Relaxed surfaces of ZrNb7 (R-3m)

Miller indices refer to the conventional cell with roughly a = 9.4 Å, c = 11.6 Å. A slab's termination, or an adsorbate's site, needn't be the most stable one. Unless it was free, the lattice is the bulk crystal's, which may come from another functional.

A (01-12) slab (42 Nb and 6 Zr atoms), relaxed in r2SCAN:
48
Lattice="6.6724 0 0 0 9.4354 0 0 0 26.8687" pbc="T T F"
Zr 5.881 0 7.447
Nb 2.593 4.718 7.638
Nb 2.488 0 7.696
Nb 0.877 2.431 7.72
Nb 4.143 2.429 7.665
Nb 5.758 4.718 7.651
Nb 0.877 7.004 7.72
Nb 4.143 7.006 7.665
Nb 0.863 0 9.88
Nb 4.158 0 9.869
Nb 2.528 2.334 9.911
Nb 5.823 2.308 9.872
Zr 0.845 4.718 9.883
Nb 4.162 4.718 9.896
Nb 2.528 7.102 9.911
Nb 5.823 7.127 9.872
Nb 2.536 0 12.212
Nb 5.814 0 12.18
Nb 0.86 2.317 12.262
Nb 4.15 2.311 12.253
Nb 2.549 4.718 12.313
Zr 5.803 4.718 12.328
Nb 0.86 7.119 12.262
Nb 4.15 7.124 12.253
Zr 0.866 0 14.541
Nb 4.12 0 14.556
Nb 2.519 2.406 14.616
Nb 5.809 2.401 14.606
Nb 2.519 7.029 14.616
Nb 5.809 7.034 14.606
Nb 0.855 4.718 14.689
Nb 4.133 4.718 14.657
Nb 2.506 0 16.973
Zr 5.824 0 16.986
Nb 0.845 2.41 16.997
Nb 4.141 2.384 16.958
Nb 2.51 4.718 17
Nb 5.806 4.718 16.989
Nb 0.845 7.026 16.997
Nb 4.141 7.051 16.958
Nb 5.791 2.286 19.148
Nb 5.791 7.149 19.148
Nb 0.911 0 19.218
Nb 4.076 0 19.23
Nb 2.526 2.288 19.203
Nb 4.181 4.718 19.173
Nb 2.526 7.147 19.203
Zr 0.788 4.718 19.421

A (01-12) slab (42 Nb and 6 Zr atoms), relaxed in r2SCAN:
48
Lattice="6.6724 0 0 0 9.4354 0 0 0 26.8733" pbc="T T F"
Zr 0.936 4.718 7.373
Nb 4.04 4.718 7.644
Nb 0.796 0 7.682
Nb 4.195 0 7.667
Nb 2.526 2.288 7.68
Nb 5.794 2.297 7.726
Nb 2.526 7.148 7.68
Nb 5.794 7.138 7.726
Zr 5.821 4.718 9.836
Nb 2.513 0 9.866
Nb 5.82 0 9.897
Nb 0.847 2.341 9.899
Nb 4.144 2.331 9.922
Nb 2.517 4.718 9.886
Nb 0.847 7.094 9.899
Nb 4.144 7.104 9.922
Zr 0.872 0 12.246
Nb 4.117 0 12.215
Nb 2.516 2.42 12.254
Nb 5.816 2.433 12.257
Nb 0.86 4.718 12.272
Nb 4.149 4.718 12.29
Nb 2.516 7.015 12.254
Nb 5.816 7.002 12.257
Zr 5.795 0 14.627
Nb 0.851 2.433 14.616
Nb 4.152 2.42 14.619
Nb 2.519 4.718 14.583
Nb 5.808 4.718 14.601
Nb 0.851 7.002 14.616
Nb 4.152 7.015 14.619
Nb 2.551 0 14.658
Nb 0.847 0 16.976
Nb 4.155 0 17.007
Nb 2.524 2.331 16.952
Nb 5.82 2.341 16.975
Zr 0.847 4.718 17.038
Nb 4.151 4.718 16.988
Nb 2.524 7.104 16.952
Nb 5.82 7.094 16.975
Nb 0.873 2.297 19.148
Nb 0.873 7.138 19.148
Nb 2.472 0 19.206
Nb 5.871 0 19.191
Nb 4.141 2.288 19.194
Nb 2.628 4.718 19.23
Nb 4.141 7.148 19.194
Zr 5.731 4.718 19.501

A (10-11) slab (28 Nb and 4 Zr atoms), relaxed in r2SCAN:
32
Lattice="6.6724 0 0 -0.0012 6.6724 0 0 0 26.6301" pbc="T T F"
Zr 5.86 0.812 7.454
Nb 2.507 0.804 7.719
Nb 5.868 4.166 7.719
Nb 2.499 4.173 7.759
Nb 0.849 2.497 9.145
Nb 4.176 2.496 9.12
Nb 4.175 5.823 9.145
Nb 0.844 5.827 9.171
Nb 5.816 0.857 10.73
Nb 2.538 0.857 10.76
Nb 2.54 4.132 10.781
Nb 5.814 4.135 10.76
Nb 0.862 2.535 12.492
Nb 4.146 2.526 12.492
Zr 0.857 5.814 12.467
Nb 4.136 5.809 12.492
Nb 2.532 0.865 14.138
Nb 2.522 4.149 14.138
Nb 5.806 4.14 14.138
Zr 5.812 0.861 14.163
Nb 4.129 2.543 15.849
Nb 0.854 2.54 15.87
Nb 0.853 5.818 15.9
Nb 4.131 5.818 15.87
Nb 5.825 0.848 17.459
Nb 2.494 0.852 17.486
Nb 2.493 4.179 17.51
Nb 5.819 4.178 17.486
Nb 0.801 2.509 18.911
Nb 4.17 2.502 18.871
Nb 4.162 5.871 18.911
Zr 0.808 5.863 19.176

A (11-20) slab (42 Nb and 6 Zr atoms), relaxed in r2SCAN with the first 16 atoms held:
48
Lattice="6.6724 0 0 0.0024 9.4371 0 0 0 26.8363" pbc="T T F"
Nb 2.527 1.179 12.224
Nb 5.811 1.183 12.218
Nb 0.863 8.254 12.218
Nb 4.148 8.258 12.224
Nb 0.862 3.535 12.302
Nb 4.146 3.539 12.295
Nb 2.529 5.898 12.295
Nb 5.813 5.902 12.302
Zr 0.858 1.213 14.619
Nb 4.138 1.218 14.619
Nb 2.529 3.575 14.619
Nb 5.814 3.574 14.619
Nb 0.861 5.863 14.619
Nb 4.146 5.862 14.619
Nb 2.537 8.219 14.619
Zr 5.817 8.225 14.619
Nb 4.093 3.566 7.61
Nb 2.581 5.872 7.61
Nb 2.49 1.19 7.656
Nb 5.86 1.192 7.7
Nb 0.933 3.545 7.653
Nb 5.742 5.892 7.653
Nb 0.814 8.245 7.7
Nb 4.185 8.247 7.656
Nb 4.154 1.145 9.885
Nb 0.856 1.15 9.893
Nb 2.531 3.509 9.91
Zr 5.823 3.51 9.883
Zr 0.851 5.927 9.883
Nb 4.144 5.928 9.91
Nb 2.521 8.292 9.885
Nb 5.819 8.287 9.893
Nb 2.516 1.183 16.978
Nb 5.816 1.207 17.014
Nb 4.152 3.547 16.965
Nb 0.849 3.556 16.989
Nb 2.523 5.89 16.965
Nb 5.826 5.881 16.989
Nb 0.858 8.23 17.014
Nb 4.159 8.254 16.978
Nb 0.86 1.123 19.164
Nb 4.126 1.121 19.18
Nb 2.526 3.474 19.156
Nb 4.148 5.963 19.156
Nb 2.549 8.316 19.18
Nb 5.815 8.314 19.164
Zr 5.79 3.474 19.393
Zr 0.885 5.963 19.393

A (11-23) slab (56 Nb and 8 Zr atoms), relaxed in r2SCAN:
64
Lattice="6.6724 0 0 -0.0012 14.9189 0 0 0 27.6632" pbc="T T F"
Nb 5.849 12.122 7.887
Nb 2.482 12.165 7.907
Nb 4.177 10.046 8.468
Nb 0.825 10.052 8.477
Zr 5.83 0.383 8.911
Nb 2.486 0.257 9.146
Nb 2.542 7.904 9.214
Nb 5.794 7.937 9.225
Zr 0.872 5.585 9.539
Nb 4.1 5.656 9.774
Nb 0.823 13.013 9.84
Nb 4.163 13.018 9.814
Nb 2.528 3.398 10.421
Nb 5.768 3.448 10.458
Nb 2.522 10.781 10.588
Nb 5.811 10.792 10.613
Nb 0.828 1.229 11.075
Nb 4.149 1.224 11.078
Nb 0.854 8.56 11.362
Nb 4.151 8.563 11.375
Nb 2.509 13.937 11.915
Nb 5.81 13.948 11.903
Nb 2.515 6.282 11.998
Zr 5.836 6.289 11.99
Nb 0.853 4.099 12.678
Nb 4.138 4.094 12.705
Nb 4.109 11.538 12.765
Zr 0.874 11.569 12.778
Nb 2.502 1.951 13.29
Nb 5.811 1.966 13.291
Nb 2.513 9.209 13.563
Nb 5.829 9.201 13.575
Nb 0.838 14.67 14.088
Nb 4.155 14.662 14.1
Nb 0.858 6.987 14.372
Nb 4.166 7.002 14.373
Nb 2.559 12.334 14.898
Zr 5.794 12.303 14.885
Nb 2.531 4.859 14.958
Nb 5.816 4.854 14.985
Zr 0.833 2.663 15.674
Nb 4.154 2.671 15.665
Nb 4.158 9.935 15.749
Nb 0.857 9.923 15.76
Nb 2.518 0.39 16.288
Nb 5.815 0.393 16.302
Nb 2.519 7.729 16.585
Nb 5.841 7.723 16.588
Nb 0.857 13.079 17.05
Nb 4.145 13.091 17.076
Nb 0.901 5.505 17.206
Nb 4.141 5.555 17.243
Nb 2.505 10.854 17.849
Nb 5.844 10.859 17.823
Nb 2.569 3.297 17.889
Zr 5.797 3.367 18.124
Nb 0.875 1.016 18.438
Nb 4.127 1.049 18.45
Nb 4.183 8.696 18.517
Zr 0.839 8.57 18.752
Nb 2.49 13.825 19.195
Nb 5.843 13.82 19.187
Nb 0.818 11.749 19.776
Nb 4.185 11.707 19.756

A (21-31) slab (56 Nb and 8 Zr atoms), relaxed in r2SCAN with the first 20 atoms held:
64
Lattice="6.6724 0 0 0.0037 14.9211 0 0 0 26.8902" pbc="T T F"
Nb 0.863 5.606 11.901
Nb 4.148 5.608 11.908
Zr 0.861 13.088 11.952
Nb 4.142 13.094 11.954
Nb 5.814 7.851 12.649
Nb 2.529 0.408 12.699
Nb 5.814 0.407 12.699
Nb 2.53 7.846 12.654
Nb 0.861 2.579 13.423
Nb 4.146 2.578 13.422
Nb 0.865 10.056 13.472
Nb 4.149 10.062 13.468
Nb 2.537 4.814 14.167
Zr 5.817 4.819 14.169
Nb 2.531 12.3 14.213
Nb 5.815 12.301 14.221
Zr 0.86 7.12 14.936
Nb 4.141 7.125 14.938
Nb 0.866 14.559 14.884
Nb 4.15 14.561 14.892
Nb 0.799 7.246 7.821
Nb 4.184 7.16 7.812
Zr 5.782 1.605 8.299
Nb 2.505 9.347 8.372
Nb 5.828 9.343 8.388
Nb 2.547 1.692 8.563
Zr 0.831 4.089 8.785
Nb 4.158 3.999 9.008
Nb 0.898 11.547 9.022
Nb 4.119 11.542 8.999
Nb 2.511 6.37 9.713
Nb 5.82 6.375 9.734
Nb 2.552 13.716 9.655
Nb 5.791 13.662 9.701
Nb 0.846 1.115 10.468
Nb 4.157 1.089 10.5
Nb 0.858 8.591 10.497
Nb 4.147 8.58 10.48
Nb 5.82 3.343 11.115
Nb 2.51 3.361 11.151
Nb 2.529 10.846 11.228
Zr 5.824 10.832 11.232
Nb 2.521 1.843 15.623
Nb 5.833 1.822 15.636
Nb 2.524 9.372 15.72
Nb 5.82 9.361 15.696
Nb 0.863 4.075 16.419
Nb 4.156 4.105 16.408
Nb 0.844 11.546 16.413
Nb 4.16 11.545 16.418
Nb 2.537 13.876 17.049
Nb 2.525 6.372 17.205
Nb 5.812 6.369 17.179
Zr 5.812 13.82 17.267
Nb 4.128 1.237 17.763
Nb 0.843 8.667 17.881
Nb 4.16 8.675 17.898
Zr 0.919 1.189 17.984
Nb 5.848 10.753 18.375
Nb 2.493 10.859 18.374
Nb 5.802 3.449 18.492
Nb 2.567 3.459 18.513
Nb 0.813 5.518 19.054
Nb 4.189 5.598 19.092
